Relaxed crystal structures

Y3TaN4 (C2/m), relaxed in r2SCAN:
{"group": "C2/m", "cell": {"a": 11.114, "b": 3.333, "c": 5.802, "beta": 100.36}, "sites": [["Ta", "2a", 0, 0, 0], ["Y", "2d", 0, 0.5, 0.5], ["Y", "4i", 0.2476, 0, 0.7535], ["N", "4i", 0.1184, 0, 0.3481], ["N", "4i", 0.3869, 0, 0.1111]]}

Y3TaN4 (C2/c), relaxed in r2SCAN:
{"group": "C2/c", "cell": {"a": 11.627, "b": 6.696, "c": 5.763, "beta": 109.55}, "sites": [["Ta", "4e", 0, 0.126, 0.25], ["Y", "4e", 0, 0.627, 0.25], ["Y", "8f", 0.2501, 0.376, 0.2444], ["N", "8f", 0.1121, 0.1112, 0.0025], ["N", "8f", 0.1177, 0.3547, 0.4818]]}

La3TaN4 (C2/m), relaxed in PBEsol:
{"group": "C2/m", "cell": {"a": 11.817, "b": 3.409, "c": 6.17, "beta": 101.74}, "sites": [["Ta", "2a", 0, 0, 0], ["La", "2d", 0, 0.5, 0.5], ["La", "4i", 0.2519, 0, 0.7589], ["N", "4i", 0.1105, 0, 0.3184], ["N", "4i", 0.3988, 0, 0.099]]}

La3TaN4 (C2/m), relaxed in r2SCAN:
{"group": "C2/m", "cell": {"a": 11.932, "b": 3.444, "c": 6.223, "beta": 101.68}, "sites": [["Ta", "2a", 0, 0, 0], ["La", "2d", 0, 0.5, 0.5], ["La", "4i", 0.2532, 0, 0.7591], ["N", "4i", 0.1095, 0, 0.3164], ["N", "4i", 0.399, 0, 0.0982]]}

CaNd3Ta2N6 (C2/m), relaxed in r2SCAN:
{"group": "C2/m", "cell": {"a": 5.796, "b": 10.008, "c": 6.007, "beta": 108.62}, "sites": [["Ta", "4g", 0, 0.1656, 0], ["Ca", "2b", 0, 0.5, 0], ["Nd", "2c", 0, 0, 0.5], ["Nd", "4h", 0, 0.6636, 0.5], ["N", "4i", 0.2067, 0, 0.2012], ["N", "8j", 0.2502, 0.3199, 0.208]]}

Nd3TaN4 (C2/c), relaxed in r2SCAN:
{"group": "C2/c", "cell": {"a": 12.12, "b": 6.997, "c": 5.955, "beta": 109.19}, "sites": [["Ta", "4e", 0, 0.1378, 0.25], ["Nd", "4e", 0, 0.6321, 0.25], ["Nd", "8f", 0.2518, 0.3793, 0.2421], ["N", "8f", 0.1044, 0.1057, 0.0135], ["N", "8f", 0.1114, 0.3383, 0.4634]]}

Nd2YTaN4 (C2/c), relaxed in r2SCAN:
{"group": "C2/c", "cell": {"a": 12.096, "b": 6.821, "c": 5.849, "beta": 108.96}, "sites": [["Ta", "4e", 0, 0.1347, 0.25], ["Y", "4e", 0, 0.6305, 0.25], ["Nd", "8f", 0.2507, 0.3789, 0.2421], ["N", "8f", 0.1027, 0.1106, 0.0034], ["N", "8f", 0.1078, 0.3496, 0.47]]}

Nd2SmTaN4 (C2/c), relaxed in PBEsol:
{"group": "C2/c", "cell": {"a": 12.011, "b": 6.869, "c": 5.872, "beta": 109.25}, "sites": [["Ta", "4e", 0, 0.1339, 0.25], ["Sm", "4e", 0, 0.6303, 0.25], ["Nd", "8f", 0.2509, 0.3785, 0.242], ["N", "8f", 0.1043, 0.107, 0.0075], ["N", "8f", 0.111, 0.3443, 0.4682]]}

Pr2TbTaN4 (C2/c), relaxed in PBEsol:
{"group": "C2/c", "cell": {"a": 12.111, "b": 6.818, "c": 5.842, "beta": 108.94}, "sites": [["Ta", "4e", 0, 0.134, 0.25], ["Tb", "4e", 0, 0.6305, 0.25], ["Pr", "8f", 0.2505, 0.379, 0.2422], ["N", "8f", 0.1018, 0.1097, 0.0031], ["N", "8f", 0.1071, 0.3487, 0.4691]]}

Pr2HoTaN4 (C2/c), relaxed in PBEsol:
{"group": "C2/c", "cell": {"a": 12.102, "b": 6.773, "c": 5.814, "beta": 108.85}, "sites": [["Ta", "4e", 0, 0.1331, 0.25], ["Ho", "4e", 0, 0.6298, 0.25], ["Pr", "8f", 0.2502, 0.3787, 0.2425], ["N", "8f", 0.1014, 0.1112, 0.0003], ["N", "8f", 0.106, 0.3515, 0.4707]]}

Nd2TbTaN4 (C2/c), relaxed in PBEsol:
{"group": "C2/c", "cell": {"a": 11.998, "b": 6.792, "c": 5.823, "beta": 109.1}, "sites": [["Ta", "4e", 0, 0.1327, 0.25], ["Tb", "4e", 0, 0.6296, 0.25], ["Nd", "8f", 0.2503, 0.3784, 0.2422], ["N", "8f", 0.1035, 0.1095, 0.0031], ["N", "8f", 0.1091, 0.3494, 0.471]]}

Sm3TaN4 (C2/c), relaxed in r2SCAN:
{"group": "C2/c", "cell": {"a": 11.925, "b": 6.878, "c": 5.877, "beta": 109.4}, "sites": [["Ta", "4e", 0, 0.1347, 0.25], ["Sm", "4e", 0, 0.6303, 0.25], ["Sm", "8f", 0.251, 0.3783, 0.2424], ["N", "8f", 0.1069, 0.1069, 0.0095], ["N", "8f", 0.1137, 0.3441, 0.4697]]}

Nd4SmTbTa2N8 (C2), relaxed in r2SCAN:
{"group": "C2", "cell": {"a": 12.1, "b": 6.886, "c": 5.889, "beta": 109.06}, "sites": [["Ta", "2a", 0, 0.136, 0], ["Ta", "2b", 0, 0.8626, 0.5], ["Sm", "2a", 0, 0.63, 0], ["Tb", "2b", 0, 0.3668, 0.5], ["Nd", "4c", 0.2509, 0.3785, 0.9923], ["Nd", "4c", 0.749, 0.6198, 0.5091], ["N", "4c", 0.1032, 0.1097, 0.7569], ["N", "4c", 0.8963, 0.8921, 0.7412], ["N", "4c", 0.1091, 0.3431, 0.2205], ["N", "4c", 0.8907, 0.6521, 0.2857]]}

Nd4SmTbTa2N8 (C2/m), relaxed in r2SCAN:
{"group": "C2/m", "cell": {"a": 11.817, "b": 13.734, "c": 6.06, "beta": 108.88}, "sites": [["Ta", "4g", 0, 0.1313, 0], ["Ta", "4i", 0.2528, 0, 0.0207], ["Sm", "4g", 0, 0.3763, 0], ["Tb", "4e", 0.25, 0.25, 0], ["Nd", "2c", 0, 0, 0.5], ["Nd", "2d", 0, 0.5, 0.5], ["Nd", "4h", 0, 0.2531, 0.5], ["Nd", "8j", 0.2461, 0.1243, 0.5053], ["N", "4i", 0.1185, 0, 0.2067], ["N", "4i", 0.6442, 0, 0.215], ["N", "8j", 0.1101, 0.2351, 0.2123], ["N", "8j", 0.3558, 0.1119, 0.2169], ["N", "8j", 0.8802, 0.1192, 0.2065]]}

Nd4SmTbTa2N8 (C2/m), relaxed in r2SCAN:
{"group": "C2/m", "cell": {"a": 11.579, "b": 3.404, "c": 11.928, "beta": 100.55}, "sites": [["Ta", "4i", -0.0006, 0, 0.2515], ["Sm", "2b", 0, 0.5, 0], ["Tb", "2d", 0, 0.5, 0.5], ["Nd", "4i", 0.2488, 0, 0.6258], ["Nd", "4i", 0.2483, 0, 0.1278], ["N", "4i", 0.1087, 0, 0.4201], ["N", "4i", 0.1115, 0, 0.9161], ["N", "4i", 0.395, 0, 0.3061], ["N", "4i", 0.396, 0, 0.8017]]}
